Trigonal Na4SnP2 from first principles

Na4SnP2 was derived from Na4ZnAs2 (R-3m; itself a constructed crystal) by replacing As by P, then replacing Zn by Sn.

r2SCAN: meta-GGA DFT (VASP), gave the structure
HSE06: hybrid DFT (VASP), at the r2SCAN geometry
PBEsol: plane-wave DFT (Quantum ESPRESSO), relaxed for itself

Computing times, on virtual CPUs of a shared Intel Xeon server
Method | k-points | One run
r2SCAN (VASP) | 8×8×8 | not given
r2SCAN (GPAW) | 8×8×8 | 8 min on 8 CPUs
PBEsol (Quantum ESPRESSO) | 8×8×8 | not given
r2SCAN+rVV10 (VASP) | 8×8×8 | not given
HSE06 (VASP) | 8×8×8 | not given
HSE12 (VASP) | 5×5×5 | not given
One run is the wall time to compute the 7-atom cell from scratch, at fixed geometry with those k-points, plus any analysis of its bands, orbitals and charges, which differs between methods. HSE06 (VASP) takes its exact exchange from every second k-point along each axis.

A machine-learned potential finds that this structure, once disturbed, distorts and gains at least 142 meV per atom. The formation energy's elemental references include orthorhombic P. HSE06 tends to make a metal's bands too wide and its moments too large, so a GGA is often nearer to measurement. The density of states is a broadened average over interpolated bands, and can be 20% or more from the value at the Fermi level itself.

The crystal is trigonal (R-3m). Its primitive cell in JSON:
{"lattice_angstrom": [[2.4431, 4.2315, 0.0], [-2.4431, 4.2315, 0.0], [0.0, -2.821, 8.7814]], "species": ["Na", "Na", "Na", "Na", "Sn", "P", "P"], "fractional": [[0.2069, 0.2069, 0.6206], [0.7931, 0.7931, 0.3794], [0.3978, 0.3978, 0.1935], [0.6022, 0.6022, 0.8065], [0.0, 0.0, 0.0], [0.0954, 0.0954, 0.2861], [0.9046, 0.9046, 0.7139]]}

At 0 K, the machine-learned potential MACE-MPA-0 finds it unstable, with imaginary vibration at the zone centre (down to 66i cm⁻¹).

Property | Method and value
Formation energy (eV/atom) | r2SCAN gives −0.270, PBEsol gives −0.163
Volume per atom (Å³) | r2SCAN gives 25.94, PBEsol gives 25.93
Density of states at E_F (states/eV per atom) | r2SCAN gives 0.39, HSE06 gives 0.30, PBEsol gives 0.43

It has no band gap in r2SCAN. It has none in HSE06 either.